Relaxed point defects in TaSbO5 (Cc)

Each is one defect in a periodic cell, named by the atoms that it adds and removes. Nearby atoms may have rearranged, and its site needn't be the most stable one. Unless it was free, the lattice is the bulk crystal's, which may come from another functional.

One O vacancy (O59Sb12Ta12), relaxed in r2SCAN:
83
Lattice="5.1396 -7.2156 5.3352 5.1396 7.2156 5.3352 7.6444 0 21.2497" pbc="T T T"
O 1.847 0.364 3.291
Sb 3.644 1.218 3.8
Sb 3.683 -3.658 3.862
O 2.709 -2.051 4.64
O 3.796 0.344 5.485
Sb 2.998 -1.17 6.432
O 4.803 -1.937 6.639
Ta 6.492 -1.196 6.749
O 4.777 2.885 6.659
Ta 6.485 3.577 6.761
O 5.973 -4.481 7.792
O 5.975 0.346 7.782
O 5.976 5.123 7.801
O 3.151 -0.37 8.133
O 6.938 -2.012 8.669
O 6.997 2.793 8.661
Sb 8.766 -1.238 9.173
O 4.24 2.011 9.273
Ta 5.842 -3.574 9.411
Ta 5.898 1.262 9.388
O 7.823 -4.435 10.002
O 7.845 0.369 10.014
O 5.275 -0.265 10.442
O 8.879 -2.056 10.902
O 8.93 2.765 10.925
O 6.276 -2.749 11.31
O 6.319 2.052 11.314
Sb 8.099 -3.589 11.837
Sb 8.142 1.232 11.818
Ta 5.2 -1.179 12.039
O 9.953 0.477 12.021
O 7.164 -0.348 12.636
O 7.153 4.454 12.632
O 7.18 -5.184 12.706
O 8.239 -2.74 13.547
O 8.258 2.038 13.547
Sb 7.471 3.58 14.423
Sb 7.461 -1.211 14.454
O 9.276 -0.458 14.632
O 9.271 4.343 14.637
Ta 10.984 -1.157 14.732
O 6.515 0.396 15.277
O 10.452 -2.692 15.781
O 10.466 2.109 15.775
O 7.596 -1.961 16.206
O 7.551 2.82 16.179
O 11.454 -0.35 16.602
Sb 6.817 1.25 17.094
O 8.585 -4.339 17.237
O 8.632 0.527 17.271
Ta 10.312 -3.645 17.358
Ta 10.362 1.201 17.41
O 9.788 -6.853 18.402
O 9.741 -2.136 18.419
O 9.792 2.769 18.401
O 10.682 0.325 19.214
O 10.776 -4.422 19.28
O 10.759 5.237 19.276
Sb 12.687 1.091 19.908
Ta 9.65 -1.158 19.98
O 7.934 -0.473 19.955
Ta 9.714 3.646 20.023
O 11.69 -1.97 20.604
O 11.574 2.93 20.638
O 9.109 2.103 21.049
O 9.173 -2.692 21.104
O 10.197 -0.316 21.887
O 10.087 4.5 21.961
Sb 11.929 3.715 22.418
O 13.727 -1.823 22.544
Sb 11.863 -1.285 22.468
Ta 9.018 1.223 22.664
O 11 2.073 23.242
O 10.988 -2.799 23.291
O 12.137 -0.257 24.033
O 12.093 -5.165 24.162
O 12.063 4.454 24.172
O 13.106 -2.859 25.264
O 13.101 1.959 25.261
Ta 14.81 1.246 25.366
O 14.263 -0.29 26.382
O 15.255 2.046 27.268
O 16.142 -0.342 28.612
